Relaxed structures from a DFT study of NH3 adsorbed on Rh(111) precovered with 6.0 N per nm²

They can include metastable forms and reference structures, such as a clean host or a free molecule. Learned potentials proposed many of the starting structures, and made any amorphous part.

A slab (H3N7Rh64), relaxed in rev-vdW-DF2 with the first 32 atoms held:
74
Lattice="10.7803 0 0 -5.3901 9.336 0 0 0 22.5" pbc="T T F"
Rh 0 1.556 6
Rh 2.695 1.556 6
Rh 5.39 1.556 6
Rh 8.085 1.556 6
Rh -1.347 3.89 6
Rh 1.347 3.89 6
Rh 4.043 3.89 6
Rh 6.738 3.89 6
Rh -2.695 6.224 6
Rh 0 6.224 6
Rh 2.695 6.224 6
Rh 5.39 6.224 6
Rh -4.043 8.558 6
Rh -1.348 8.558 6
Rh 1.348 8.558 6
Rh 4.043 8.558 6
Rh 1.347 0.778 8.2
Rh 4.043 0.778 8.2
Rh 6.738 0.778 8.2
Rh 9.433 0.778 8.2
Rh 0 3.112 8.2
Rh 2.695 3.112 8.2
Rh 5.39 3.112 8.2
Rh 8.085 3.112 8.2
Rh -1.347 5.446 8.2
Rh 1.347 5.446 8.2
Rh 4.043 5.446 8.2
Rh 6.738 5.446 8.2
Rh -2.695 7.78 8.2
Rh 0 7.78 8.2
Rh 2.695 7.78 8.2
Rh 5.39 7.78 8.2
Rh 6.736 2.344 10.327
Rh -0.003 4.669 10.329
Rh 5.395 4.662 10.331
Rh -1.35 7 10.331
Rh 5.38 9.333 10.327
Rh 2.691 0.008 10.389
Rh 8.081 0.004 10.377
Rh -1.344 2.333 10.37
Rh 1.356 2.328 10.39
Rh 4.054 2.339 10.384
Rh -2.69 4.67 10.421
Rh 2.697 4.673 10.359
Rh -4.043 7.003 10.372
Rh 1.33 6.99 10.359
Rh 4.043 6.997 10.383
Rh 0.006 9.332 10.37
Rh 5.39 1.508 12.608
Rh 0.007 1.564 12.59
Rh 8.102 1.586 12.6
Rh -1.319 3.846 12.613
Rh 1.399 3.872 12.595
Rh 3.999 3.909 12.608
Rh 5.421 6.237 12.61
Rh -2.722 6.271 12.606
Rh 2.676 6.256 12.629
Rh 1.378 8.525 12.629
Rh -4.046 8.565 12.587
Rh -1.345 8.626 12.596
Rh 2.759 1.599 12.664
Rh 6.742 3.898 12.729
Rh -0.034 6.21 12.722
Rh 4.034 8.555 12.83
N 6.746 2.2 13.728
N 0.039 4.536 13.721
N 5.265 4.751 13.724
N -1.456 7.116 13.714
N 0.112 0.077 13.753
N 2.604 7.721 13.835
N 2.646 1.552 14.8
H 1.819 1.007 15.074
H 3.484 1.115 15.195
H 2.56 2.502 15.177

A slab (H3N7Rh64), relaxed in rev-vdW-DF2 with the first 32 atoms held:
74
Lattice="10.7803 0 0 -5.3901 9.336 0 0 0 22.5" pbc="T T F"
Rh 0 1.556 6
Rh 2.695 1.556 6
Rh 5.39 1.556 6
Rh 8.085 1.556 6
Rh -1.347 3.89 6
Rh 1.347 3.89 6
Rh 4.043 3.89 6
Rh 6.738 3.89 6
Rh -2.695 6.224 6
Rh 0 6.224 6
Rh 2.695 6.224 6
Rh 5.39 6.224 6
Rh -4.043 8.558 6
Rh -1.348 8.558 6
Rh 1.348 8.558 6
Rh 4.043 8.558 6
Rh 1.347 0.778 8.2
Rh 4.043 0.778 8.2
Rh 6.738 0.778 8.2
Rh 9.433 0.778 8.2
Rh 0 3.112 8.2
Rh 2.695 3.112 8.2
Rh 5.39 3.112 8.2
Rh 8.085 3.112 8.2
Rh -1.347 5.446 8.2
Rh 1.347 5.446 8.2
Rh 4.043 5.446 8.2
Rh 6.738 5.446 8.2
Rh -2.695 7.78 8.2
Rh 0 7.78 8.2
Rh 2.695 7.78 8.2
Rh 5.39 7.78 8.2
Rh 5.388 0.008 10.317
Rh 8.077 0 10.344
Rh 1.343 2.33 10.33
Rh -2.704 4.682 10.322
Rh 6.733 7.003 10.345
Rh 2.703 0.01 10.374
Rh -1.346 2.339 10.372
Rh 4.043 2.335 10.379
Rh 6.744 2.332 10.376
Rh -0.004 4.671 10.365
Rh 2.701 4.657 10.354
Rh 5.402 4.675 10.378
Rh -1.345 7 10.42
Rh 1.335 7 10.38
Rh 4.043 6.997 10.365
Rh 5.392 9.329 10.378
Rh 8.123 1.547 12.643
Rh 2.718 1.594 12.601
Rh 5.411 1.616 12.628
Rh 6.767 3.834 12.623
Rh -1.316 3.914 12.559
Rh 1.337 3.924 12.583
Rh 4.1 3.917 12.647
Rh 0.06 6.199 12.637
Rh 2.702 6.24 12.639
Rh 1.364 8.528 12.577
Rh -4 8.594 12.594
Rh -1.35 8.585 12.58
Rh 4.004 8.611 12.632
Rh -2.693 6.234 12.696
Rh 0.002 1.549 12.814
Rh 5.363 6.273 12.811
N 1.453 2.438 13.727
N 8.136 4.539 13.717
N 0.026 9.331 13.656
N 9.346 0.734 13.837
N 3.945 5.41 13.812
N -4.024 7.167 13.776
N -0.003 6.239 14.775
H -0.823 5.718 15.105
H -0.072 7.213 15.093
H 0.842 5.82 15.175

A slab (H3N7Rh64), relaxed in rev-vdW-DF2 with the first 32 atoms held:
74
Lattice="10.7803 0 0 -5.3901 9.336 0 0 0 22.5" pbc="T T F"
Rh 0 1.556 6
Rh 2.695 1.556 6
Rh 5.39 1.556 6
Rh 8.085 1.556 6
Rh -1.347 3.89 6
Rh 1.347 3.89 6
Rh 4.043 3.89 6
Rh 6.738 3.89 6
Rh -2.695 6.224 6
Rh 0 6.224 6
Rh 2.695 6.224 6
Rh 5.39 6.224 6
Rh -4.043 8.558 6
Rh -1.348 8.558 6
Rh 1.348 8.558 6
Rh 4.043 8.558 6
Rh 1.347 0.778 8.2
Rh 4.043 0.778 8.2
Rh 6.738 0.778 8.2
Rh 9.433 0.778 8.2
Rh 0 3.112 8.2
Rh 2.695 3.112 8.2
Rh 5.39 3.112 8.2
Rh 8.085 3.112 8.2
Rh -1.347 5.446 8.2
Rh 1.347 5.446 8.2
Rh 4.043 5.446 8.2
Rh 6.738 5.446 8.2
Rh -2.695 7.78 8.2
Rh 0 7.78 8.2
Rh 2.695 7.78 8.2
Rh 5.39 7.78 8.2
Rh 8.082 -0.001 10.337
Rh 4.033 2.333 10.325
Rh 0.001 4.676 10.315
Rh 4.044 7.002 10.348
Rh 5.383 0.01 10.38
Rh -1.339 2.327 10.375
Rh 1.34 2.339 10.375
Rh 6.733 2.334 10.373
Rh -2.681 4.672 10.35
Rh 2.698 4.667 10.369
Rh 5.398 4.661 10.385
Rh -1.338 7.006 10.375
Rh 1.363 7.007 10.388
Rh 6.735 7 10.354
Rh -2.688 9.335 10.38
Rh 5.372 9.322 10.362
Rh 0.023 1.532 12.642
Rh 5.398 1.584 12.584
Rh 8.081 1.65 12.608
Rh -1.332 3.86 12.603
Rh 1.352 3.941 12.595
Rh 4.018 3.886 12.602
Rh 2.717 6.196 12.604
Rh -2.717 6.285 12.623
Rh -0.008 6.269 12.608
Rh -4.028 8.616 12.611
Rh 1.279 8.592 12.604
Rh 6.796 3.919 12.655
Rh -1.323 8.494 12.659
Rh 4.005 8.559 12.708
Rh 2.671 1.564 12.761
Rh 5.431 6.214 12.769
N 7.941 0.119 13.688
N 4.133 2.388 13.732
N -0.001 4.692 13.676
N 1.27 0.73 13.835
N 6.877 5.422 13.815
N 3.968 6.933 13.771
N -1.407 8.594 14.796
H -2.324 8.957 15.084
H -0.679 9.227 15.145
H -1.268 7.667 15.211

A slab (H3N7Rh64), relaxed in rev-vdW-DF2 with the first 32 atoms held:
74
Lattice="10.7803 0 0 -5.3901 9.336 0 0 0 22.5" pbc="T T F"
Rh 0 1.556 6
Rh 2.695 1.556 6
Rh 5.39 1.556 6
Rh 8.085 1.556 6
Rh -1.347 3.89 6
Rh 1.347 3.89 6
Rh 4.043 3.89 6
Rh 6.738 3.89 6
Rh -2.695 6.224 6
Rh 0 6.224 6
Rh 2.695 6.224 6
Rh 5.39 6.224 6
Rh -4.043 8.558 6
Rh -1.348 8.558 6
Rh 1.348 8.558 6
Rh 4.043 8.558 6
Rh 1.347 0.778 8.2
Rh 4.043 0.778 8.2
Rh 6.738 0.778 8.2
Rh 9.433 0.778 8.2
Rh 0 3.112 8.2
Rh 2.695 3.112 8.2
Rh 5.39 3.112 8.2
Rh 8.085 3.112 8.2
Rh -1.347 5.446 8.2
Rh 1.347 5.446 8.2
Rh 4.043 5.446 8.2
Rh 6.738 5.446 8.2
Rh -2.695 7.78 8.2
Rh 0 7.78 8.2
Rh 2.695 7.78 8.2
Rh 5.39 7.78 8.2
Rh 8.072 0.003 10.329
Rh 4.04 2.33 10.33
Rh -2.685 4.665 10.334
Rh -0.001 0.014 10.365
Rh 2.702 0.004 10.358
Rh 5.376 0.009 10.399
Rh -1.345 2.331 10.376
Rh 1.364 2.33 10.361
Rh 6.745 2.337 10.37
Rh -0.002 4.662 10.357
Rh 2.696 4.667 10.366
Rh 5.401 4.671 10.372
Rh -4.042 7.004 10.362
Rh -1.348 6.994 10.367
Rh 1.351 7.006 10.367
Rh 4.025 7.01 10.367
Rh 5.346 6.282 12.532
Rh 0.013 1.619 12.633
Rh 5.403 1.641 12.602
Rh 8.056 1.557 12.602
Rh 1.312 3.941 12.624
Rh 6.731 3.896 12.605
Rh 4.042 3.984 12.584
Rh -2.742 6.243 12.591
Rh 2.72 6.175 12.639
Rh 0.035 6.285 12.598
Rh -4.124 8.534 12.595
Rh 4.067 8.564 12.591
Rh 2.727 1.55 12.724
Rh 1.326 8.583 12.746
Rh -1.333 3.912 12.786
Rh -1.37 8.518 12.811
N 8.194 0.063 13.726
N 4.131 2.484 13.706
N 7.974 4.754 13.724
N 0.095 3.104 13.82
N -2.872 9.277 13.758
N 0.017 7.68 13.86
N 2.643 6.264 14.779
H 1.697 6.542 15.069
H 3.307 6.968 15.119
H 2.872 5.358 15.199

A slab (N6Rh64), relaxed in rev-vdW-DF2 with the first 32 atoms held:
70
Lattice="10.7803 0 0 -5.3901 9.336 0 0 0 22.5" pbc="T T F"
Rh 0 1.556 6
Rh 2.695 1.556 6
Rh 5.39 1.556 6
Rh 8.085 1.556 6
Rh -1.347 3.89 6
Rh 1.347 3.89 6
Rh 4.043 3.89 6
Rh 6.738 3.89 6
Rh -2.695 6.224 6
Rh 0 6.224 6
Rh 2.695 6.224 6
Rh 5.39 6.224 6
Rh -4.043 8.558 6
Rh -1.348 8.558 6
Rh 1.348 8.558 6
Rh 4.043 8.558 6
Rh 1.347 0.778 8.2
Rh 4.043 0.778 8.2
Rh 6.738 0.778 8.2
Rh 9.433 0.778 8.2
Rh 0 3.112 8.2
Rh 2.695 3.112 8.2
Rh 5.39 3.112 8.2
Rh 8.085 3.112 8.2
Rh -1.347 5.446 8.2
Rh 1.347 5.446 8.2
Rh 4.043 5.446 8.2
Rh 6.738 5.446 8.2
Rh -2.695 7.78 8.2
Rh 0 7.78 8.2
Rh 2.695 7.78 8.2
Rh 5.39 7.78 8.2
Rh 5.388 0.009 10.323
Rh 8.077 0 10.347
Rh 1.344 2.327 10.334
Rh -2.704 4.682 10.327
Rh 6.734 7.002 10.349
Rh 2.704 0.009 10.378
Rh -1.346 2.339 10.374
Rh 4.043 2.335 10.378
Rh 6.745 2.33 10.374
Rh -0.006 4.665 10.351
Rh 2.703 4.655 10.356
Rh 5.404 4.676 10.377
Rh -1.35 7.002 10.406
Rh 1.342 7.003 10.362
Rh 4.047 6.997 10.367
Rh 5.39 9.329 10.38
Rh 0.062 6.199 12.526
Rh 8.121 1.55 12.641
Rh 2.717 1.598 12.601
Rh 5.409 1.621 12.62
Rh 6.763 3.835 12.612
Rh -1.304 3.923 12.577
Rh 1.334 3.937 12.596
Rh 4.098 3.919 12.645
Rh 1.358 8.517 12.598
Rh -4.002 8.599 12.593
Rh -1.35 8.575 12.592
Rh 3.996 8.609 12.634
Rh -2.682 6.232 12.727
Rh 2.683 6.244 12.652
Rh -0.001 1.551 12.815
Rh 5.359 6.279 12.809
N 5.409 0.008 13.643
N 1.449 2.438 13.721
N 8.126 4.527 13.707
N 9.344 0.736 13.832
N 3.945 5.415 13.8
N -4.027 7.171 13.769
